Relaxed structures: Fm-3m K2O(111) on I4/mmm Ca4As2O(101)

4 cells of K2O(111) on 2 of Ca4As2O(101), with [10-1] along [010]; the film is strained by +3.2% and +1.2% in the plane and −2.0% along its normal. The learned potential PET-MAD placed the film on the substrate, for up to three pairs of terminations. DFT then relaxed up to 6 Å on each side of the interface, with the rest of the substrate held and the rest of the film rigid, and the same atoms of each slab alone.

The interface (24 As, 48 Ca, 40 K and 32 O atoms), relaxed in r2SCAN+rVV10:
144
Lattice="4.5304 0 0 0 16.0123 0 0 0 56" pbc="T T F"
Ca 2.259 7.585 6.591
Ca 4.524 15.591 6.591
O 2.258 0.144 6.715
O 4.524 8.15 6.715
Ca 2.258 2.124 7.79
Ca 4.523 10.13 7.79
As 2.264 5.038 8.27
As 4.529 13.045 8.27
Ca 4.528 6.9 8.681
Ca 2.263 14.907 8.681
As 4.526 1.068 9.398
As 2.26 9.075 9.398
Ca 0.002 3.943 10.246
Ca 2.267 11.949 10.246
Ca 2.265 6.446 10.945
O 0 6.457 10.943
Ca 0 14.453 10.945
O 2.265 14.464 10.943
Ca 2.265 0.927 11.675
Ca 0 8.933 11.675
As 2.265 3.751 12.508
As 0 11.758 12.508
Ca 0 5.768 13.103
Ca 2.265 13.774 13.103
As 2.265 7.785 13.698
As 0 15.791 13.698
Ca 0 2.603 14.531
Ca 2.265 10.609 14.531
O 0 5.127 15.276
Ca 2.265 5.127 15.276
Ca 0 13.133 15.276
O 2.265 13.133 15.276
Ca 0 7.651 16.021
Ca 2.265 15.657 16.021
As 2.265 2.47 16.854
As 0 10.476 16.854
Ca 0 4.486 17.449
Ca 2.265 12.492 17.449
As 2.265 6.503 18.043
As 0 14.509 18.043
Ca 0 1.321 18.877
Ca 2.265 9.327 18.877
O 0 3.845 19.621
Ca 2.265 3.845 19.621
Ca 0 11.851 19.621
O 2.265 11.851 19.621
Ca 0 6.369 20.366
Ca 2.265 14.376 20.366
As 2.265 1.188 21.199
As 0 9.194 21.199
Ca 0 3.204 21.794
Ca 2.265 11.211 21.794
As 2.265 5.221 22.389
As 0 13.227 22.389
Ca 0 0.039 23.222
Ca 2.265 8.046 23.222
O 0 2.563 23.966
Ca 2.265 2.563 23.966
Ca 0 10.57 23.966
O 2.265 10.57 23.966
Ca 0 5.088 24.711
Ca 2.265 13.094 24.711
As 0 7.912 25.544
As 2.265 15.918 25.544
Ca 0 1.923 26.139
Ca 2.265 9.929 26.139
As 2.238 3.973 26.697
As 0.028 11.979 26.697
Ca 2.292 6.831 27.593
Ca 4.504 14.838 27.593
O 4.474 1.18 28.298
Ca 2.205 1.286 28.29
O 2.323 9.186 28.297
Ca 0.061 9.292 28.289
Ca 4.418 3.911 28.945
Ca 2.38 11.918 28.944
As 4.393 6.703 30.047
As 2.406 14.709 30.05
Ca 4.38 0.87 30.53
Ca 2.417 8.875 30.528
As 2.067 2.772 30.785
As 0.2 10.778 30.783
Ca 1.908 5.456 31.7
Ca 0.36 13.461 31.698
K 4.079 3.5 33.1
K 2.719 11.505 33.096
K 1.715 0.282 33.182
K 0.554 8.293 33.182
O 1.395 5.353 33.828
O 0.877 13.359 33.826
O 3.937 1.2 34.339
O 2.863 9.209 34.338
K 3.334 6.628 34.907
K 3.47 14.634 34.906
K 1.592 2.66 35.049
K 0.679 10.673 35.05
K 1.113 5.304 36.742
K 1.163 13.311 36.746
K 3.589 1.232 36.868
K 3.214 9.238 36.866
O 1.223 2.645 37.693
O 3.384 6.559 37.675
O 1.053 10.652 37.693
O 3.423 14.565 37.676
K 3.403 3.924 38.559
K 1.138 7.927 38.559
K 3.403 11.93 38.559
K 1.138 15.933 38.559
K 1.137 2.587 40.364
K 3.402 6.59 40.364
K 1.137 10.593 40.364
K 3.402 14.596 40.364
O 3.404 3.922 41.255
O 1.139 7.925 41.255
O 3.404 11.928 41.255
O 1.139 15.931 41.255
K 3.403 1.255 42.14
K 1.138 5.258 42.14
K 3.403 9.261 42.14
K 1.138 13.264 42.14
K 3.402 3.921 43.945
K 1.137 7.925 43.945
K 3.402 11.928 43.945
K 1.137 15.931 43.945
O 3.407 1.243 44.818
O 1.141 5.246 44.818
O 3.407 9.249 44.818
O 1.141 13.253 44.818
K 1.136 2.575 45.692
K 3.402 6.578 45.692
K 1.136 10.581 45.692
K 3.402 14.584 45.692
K 3.408 1.223 47.505
K 1.143 5.226 47.505
K 3.408 9.229 47.505
K 1.143 13.232 47.505
O 1.139 2.564 48.38
O 3.405 6.568 48.38
O 1.139 10.571 48.38
O 3.405 14.574 48.38
K 3.408 3.871 49.389
K 1.142 7.874 49.389
K 3.408 11.877 49.389
K 1.142 15.88 49.389

The strained slab of Fm-3m K2O(111) alone (40 K and 20 O atoms), relaxed in r2SCAN+rVV10:
60
Lattice="4.5304 0 0 0 16.0123 0 0 0 30.24" pbc="T T F"
K 3.407 3.964 7.03
K 1.141 7.967 7.03
K 3.407 11.97 7.03
K 1.141 15.973 7.03
O 3.406 1.268 7.988
O 1.141 5.271 7.988
O 3.406 9.274 7.988
O 1.141 13.277 7.989
K 1.141 2.607 8.856
K 3.406 6.61 8.856
K 1.141 10.613 8.856
K 3.406 14.617 8.856
K 3.406 1.254 10.671
K 1.141 5.257 10.671
K 3.406 9.261 10.671
K 1.141 13.264 10.671
O 1.141 2.586 11.548
O 3.406 6.589 11.548
O 1.141 10.592 11.548
O 3.406 14.595 11.548
K 3.407 3.915 12.429
K 1.142 7.918 12.429
K 3.407 11.921 12.429
K 1.142 15.924 12.429
K 1.141 2.579 14.234
K 3.407 6.582 14.234
K 1.141 10.585 14.234
K 3.407 14.588 14.234
O 3.408 3.913 15.125
O 1.143 7.916 15.125
O 3.408 11.919 15.125
O 1.143 15.922 15.125
K 3.407 1.246 16.01
K 1.142 5.25 16.01
K 3.407 9.253 16.01
K 1.142 13.256 16.01
K 3.407 3.913 17.815
K 1.141 7.916 17.815
K 3.407 11.919 17.815
K 1.141 15.922 17.815
O 3.411 1.235 18.689
O 1.146 5.238 18.689
O 3.411 9.241 18.689
O 1.146 13.244 18.689
K 1.141 2.567 19.563
K 3.406 6.57 19.563
K 1.141 10.573 19.563
K 3.406 14.576 19.563
K 3.413 1.214 21.375
K 1.148 5.217 21.375
K 3.413 9.22 21.375
K 1.147 13.224 21.375
O 1.144 2.556 22.25
O 3.409 6.559 22.25
O 1.144 10.562 22.25
O 3.409 14.565 22.25
K 3.412 3.862 23.26
K 1.147 7.865 23.26
K 3.412 11.868 23.26
K 1.147 15.871 23.26

The interface (24 As, 48 Ca, 40 K and 32 O atoms), relaxed in r2SCAN+rVV10:
144
Lattice="4.5304 0 0 0 16.0123 0 0 0 56" pbc="T T F"
Ca 2.25 2.247 6.727
Ca 4.516 10.253 6.727
As 2.267 4.89 7.278
As 0.002 12.896 7.278
Ca 0 6.726 7.398
Ca 2.266 14.732 7.398
As 4.519 0.967 8.069
As 2.254 8.973 8.069
Ca 4.529 3.835 9.15
Ca 2.264 11.842 9.15
Ca 2.265 6.386 9.742
O 4.529 6.451 9.713
Ca 0 14.392 9.742
O 2.264 14.457 9.713
Ca 2.266 0.828 10.454
Ca 0.001 8.834 10.454
As 2.265 3.701 11.37
As 4.53 11.707 11.37
Ca 0 5.768 11.905
Ca 2.265 13.774 11.905
As 2.265 7.785 12.5
As 0 15.791 12.5
Ca 0 2.603 13.334
Ca 2.265 10.609 13.334
O 0 5.127 14.078
Ca 2.265 5.127 14.078
Ca 0 13.133 14.078
O 2.265 13.133 14.078
Ca 0 7.651 14.823
Ca 2.265 15.657 14.823
As 2.265 2.47 15.656
As 0 10.476 15.656
Ca 0 4.486 16.251
Ca 2.265 12.492 16.251
As 2.265 6.503 16.846
As 0 14.509 16.846
Ca 0 1.321 17.679
Ca 2.265 9.327 17.679
O 0 3.845 18.423
Ca 2.265 3.845 18.423
Ca 0 11.851 18.423
O 2.265 11.851 18.423
Ca 0 6.369 19.168
Ca 2.265 14.376 19.168
As 2.265 1.188 20.001
As 0 9.194 20.001
Ca 0 3.204 20.596
Ca 2.265 11.211 20.596
As 2.265 5.221 21.191
As 0 13.227 21.191
Ca 0 0.039 22.024
Ca 2.265 8.046 22.024
O 0 2.563 22.769
Ca 2.265 2.563 22.769
Ca 0 10.57 22.769
O 2.265 10.57 22.769
Ca 0 5.088 23.513
Ca 2.265 13.094 23.513
As 0 7.912 24.346
As 2.265 15.918 24.346
Ca 0 1.923 24.941
Ca 2.265 9.929 24.941
As 2.265 3.939 25.536
As 0 11.945 25.536
Ca 2.265 6.764 26.369
Ca 0 14.77 26.369
Ca 2.317 1.274 27.147
Ca 4.477 9.281 27.147
O 0.055 1.334 27.163
O 2.208 9.342 27.164
Ca 4.497 3.74 27.773
Ca 2.297 11.746 27.774
As 4.368 6.632 28.552
As 2.425 14.638 28.555
Ca 0.163 0.743 29.429
Ca 2.099 8.751 29.43
As 2.442 2.687 29.932
As 4.351 10.692 29.933
Ca 2.034 5.606 30.086
Ca 0.228 13.612 30.091
O 2.021 7.447 31.349
O 0.237 15.456 31.351
Ca 2.557 0.093 31.766
Ca 4.229 8.094 31.769
K 0.504 2.399 32.658
K 1.739 10.391 32.667
K 3.215 5.355 33.106
K 3.54 13.348 33.092
O 2.871 0.586 33.836
O 3.904 8.59 33.837
O 0.93 4.524 34.112
O 1.298 12.526 34.105
K 0.828 15.257 34.626
K 1.398 7.244 34.652
K 3.039 2.983 34.975
K 3.732 10.988 34.976
K 3.26 0.408 36.639
K 3.498 8.421 36.644
K 0.983 4.555 36.682
K 1.249 12.568 36.676
O 1.181 7.188 37.525
O 1.046 15.193 37.524
O 3.315 3.132 37.577
O 3.444 11.137 37.576
K 1.115 1.826 38.424
K 3.38 5.83 38.424
K 1.115 9.833 38.424
K 3.38 13.836 38.424
K 3.38 3.163 40.229
K 1.114 7.166 40.229
K 3.38 11.169 40.229
K 1.114 15.172 40.229
O 1.116 1.828 41.12
O 3.381 5.831 41.12
O 1.116 9.835 41.12
O 3.381 13.838 41.12
K 3.38 0.492 42.005
K 1.115 4.495 42.005
K 3.38 8.498 42.005
K 1.115 12.501 42.005
K 1.114 1.829 43.81
K 3.38 5.832 43.81
K 1.114 9.835 43.81
K 3.38 13.838 43.81
O 3.384 0.504 44.684
O 1.119 4.507 44.684
O 3.384 8.51 44.684
O 1.119 12.513 44.684
K 3.379 3.175 45.558
K 1.113 7.178 45.558
K 3.379 11.181 45.558
K 1.113 15.184 45.558
K 3.386 0.524 47.371
K 1.12 4.527 47.371
K 3.386 8.53 47.371
K 1.12 12.533 47.371
O 3.382 3.186 48.245
O 1.117 7.189 48.245
O 3.382 11.192 48.245
O 1.117 15.195 48.245
K 1.119 1.879 49.255
K 3.385 5.882 49.255
K 1.119 9.886 49.255
K 3.385 13.889 49.255
